Relaxed structures from a DFT study of Bi on Si's site next to C on Si's site in Si (Fd-3m)

They can include metastable forms, forms that only their symmetry keeps from distorting, and reference structures, such as a clean host or a free molecule. Many lattices were held, and may come from another functional. Learned potentials proposed many of the starting structures, and made any amorphous part.

A supercell with the defect (1 Bi, 1 C and 214 Si atoms, charge +1), relaxed in r2SCAN:
216
Lattice="16.3327 0 0 0 0 16.3327 0 -16.3327 0" pbc="T T T"
Si 0.529 -15.537 0.565
Si 3.518 -2.193 0.566
Si 6.138 -15.655 0.684
Si 11.566 -15.653 0.681
Si 3.399 -12.916 0.684
Si 8.85 -12.929 0.683
Si 14.262 -12.908 0.679
Si 0.677 -10.204 0.682
Si 6.126 -10.204 0.683
Si 11.565 -10.201 0.683
Si 3.402 -7.489 0.681
Si 8.854 -7.49 0.683
Si 14.294 -7.478 0.687
Si 6.147 -4.793 0.679
Si 11.576 -4.761 0.687
Si 8.85 -2.045 0.682
Si 0.681 -4.7 0.77
Si 14.354 -2.041 0.77
Si 4.781 -14.274 2.02
Si 10.211 -14.292 2.043
Si 2.039 -11.561 2.044
Si 7.493 -11.562 2.041
Si 12.916 -11.557 2.047
Si 4.762 -8.844 2.043
Si 10.221 -8.834 2.046
Si 15.651 -8.845 2.045
Si 2.042 -6.129 2.042
Si 7.497 -6.139 2.047
Si 12.959 -6.096 2.046
Si 10.21 -3.404 2.045
Si 7.494 -0.683 2.044
Si 12.925 -0.68 2.041
Si 15.603 -14.258 2.058
Si 4.797 -3.452 2.058
Bi 1.912 -0.809 2.171
Si 15.79 -3.264 2.268
Si 8.85 -15.653 3.406
Si 14.354 -15.741 3.402
Si 11.595 -12.959 3.406
Si 0.682 -12.927 3.401
Si 6.133 -12.922 3.411
Si 3.401 -10.204 3.406
Si 8.854 -10.201 3.408
Si 14.29 -10.208 3.405
Si 0.675 -7.484 3.408
Si 6.095 -7.459 3.406
Si 11.587 -7.467 3.407
Si 8.847 -4.765 3.405
Si 3.313 -4.7 3.402
Si 14.32 -4.735 3.429
Si 6.128 -2.04 3.401
Si 11.571 -2.047 3.408
Si 3.518 -15.537 3.554
C 0.527 -2.194 3.555
Si 1.815 -3.264 4.625
Si 15.79 -0.907 4.625
Si 2.025 -14.258 4.812
Si 7.489 -14.294 4.766
Si 12.977 -14.341 4.76
Si 4.76 -11.566 4.766
Si 10.221 -11.583 4.762
Si 15.651 -11.57 4.765
Si 2.038 -8.845 4.765
Si 7.471 -8.834 4.762
Si 12.928 -8.849 4.766
Si 4.714 -6.078 4.76
Si 10.206 -6.127 4.766
Si 15.639 -6.137 4.777
Si 7.484 -3.404 4.765
Si 12.918 -3.416 4.777
Si 4.797 -0.697 4.812
Si 10.21 -0.684 4.765
Si 0.681 -15.741 6.061
Si 11.577 -15.659 6.122
Si 8.849 -12.932 6.126
Si 14.296 -12.945 6.12
Si 0.678 -10.208 6.126
Si 6.123 -10.205 6.126
Si 11.568 -10.213 6.125
Si 3.396 -7.478 6.122
Si 8.841 -7.486 6.125
Si 14.281 -7.496 6.135
Si 6.11 -4.759 6.12
Si 11.559 -4.774 6.135
Si 0.654 -4.735 6.095
Si 14.32 -2.068 6.096
Si 3.313 -2.041 6.061
Si 8.847 -2.044 6.126
Si 6.147 -15.651 6.154
Si 3.404 -12.908 6.154
Si 15.655 -14.341 7.439
Si 4.714 -3.399 7.439
Si 4.765 -14.29 7.493
Si 10.213 -14.295 7.483
Si 2.036 -11.557 7.5
Si 7.486 -11.568 7.484
Si 12.933 -11.576 7.482
Si 4.76 -8.841 7.483
Si 10.205 -8.849 7.485
Si 15.649 -8.849 7.488
Si 2.037 -6.096 7.457
Si 7.479 -6.121 7.482
Si 12.924 -6.131 7.492
Si 10.206 -3.405 7.488
Si 15.639 -3.416 7.497
Si 2.042 -0.681 7.49
Si 7.497 -0.686 7.5
Si 12.959 -0.685 7.457
Si 3.402 -15.653 8.849
Si 14.294 -15.659 8.839
Si 0.677 -12.959 8.821
Si 6.126 -12.928 8.849
Si 11.569 -12.932 8.846
Si 8.846 -10.209 8.848
Si 14.29 -10.213 8.847
Si 0.676 -7.467 8.828
Si 6.123 -7.485 8.846
Si 3.396 -4.761 8.839
Si 8.841 -4.764 8.847
Si 0.675 -2.047 8.845
Si 6.095 -2.045 8.82
Si 11.587 -2.046 8.828
Si 8.854 -15.654 8.85
Si 3.4 -10.201 8.85
Si 11.564 -7.491 8.851
Si 14.281 -4.774 8.857
Si 2.04 -14.293 10.205
Si 7.489 -14.291 10.207
Si 12.933 -14.294 10.202
Si 4.764 -11.566 10.207
Si 10.209 -11.57 10.207
Si 15.653 -11.584 10.195
Si 2.037 -8.834 10.195
Si 7.485 -8.846 10.207
Si 12.93 -8.849 10.21
Si 4.76 -6.122 10.202
Si 10.205 -6.124 10.21
Si 15.649 -6.127 10.21
Si 2.038 -3.404 10.206
Si 7.471 -3.401 10.195
Si 12.928 -3.405 10.21
Si 4.762 -0.682 10.205
Si 10.221 -0.685 10.195
Si 15.651 -0.684 10.206
Si 0.677 -15.653 11.565
Si 6.126 -15.655 11.565
Si 11.565 -15.654 11.561
Si 3.4 -12.929 11.565
Si 8.847 -12.93 11.569
Si 14.29 -12.932 11.566
Si 0.675 -10.201 11.562
Si 6.125 -10.208 11.569
Si 11.568 -10.209 11.57
Si 3.4 -7.49 11.562
Si 8.846 -7.487 11.57
Si 14.29 -7.486 11.574
Si 0.678 -4.765 11.569
Si 6.123 -4.765 11.566
Si 11.568 -4.764 11.574
Si 3.401 -2.045 11.565
Si 8.854 -2.047 11.562
Si 14.29 -2.044 11.569
Si 4.766 -14.288 12.924
Si 10.209 -14.291 12.926
Si 15.649 -14.294 12.927
Si 2.042 -11.562 12.923
Si 7.487 -11.568 12.928
Si 12.931 -11.568 12.929
Si 4.764 -8.846 12.926
Si 10.209 -8.846 12.93
Si 15.653 -8.834 12.945
Si 2.036 -6.139 12.918
Si 7.486 -6.123 12.929
Si 12.933 -6.121 12.937
Si 4.76 -3.405 12.927
Si 10.221 -3.401 12.944
Si 15.651 -3.404 12.931
Si 2.039 -0.683 12.922
Si 7.493 -0.68 12.923
Si 12.916 -0.686 12.918
Si 3.399 -15.655 14.277
Si 8.85 -15.655 14.29
Si 14.262 -15.651 14.269
Si 0.672 -12.922 14.283
Si 6.125 -12.929 14.29
Si 11.566 -12.928 14.289
Si 3.4 -10.204 14.29
Si 8.847 -10.208 14.291
Si 14.29 -10.205 14.293
Si 0.677 -7.46 14.32
Si 6.127 -7.488 14.289
Si 11.569 -7.485 14.293
Si 3.404 -4.793 14.269
Si 8.849 -4.765 14.293
Si 14.296 -4.759 14.306
Si 6.132 -2.05 14.283
Si 0.682 -2.04 14.288
Si 11.595 -2.045 14.32
Si 2.063 -14.274 15.635
Si 7.491 -14.288 15.649
Si 4.766 -11.563 15.649
Si 2.025 -3.451 15.619
Si 4.781 -0.659 15.635
Si 15.603 -0.697 15.619
Si 12.922 -14.29 15.651
Si 10.209 -11.566 15.652
Si 15.649 -11.566 15.655
Si 2.04 -8.844 15.653
Si 7.489 -8.846 15.652
Si 12.933 -8.841 15.655
Si 4.765 -6.133 15.651
Si 10.213 -6.122 15.655
Si 15.655 -6.078 15.702
Si 7.489 -3.405 15.655
Si 12.976 -3.399 15.702
Si 10.211 -0.682 15.653
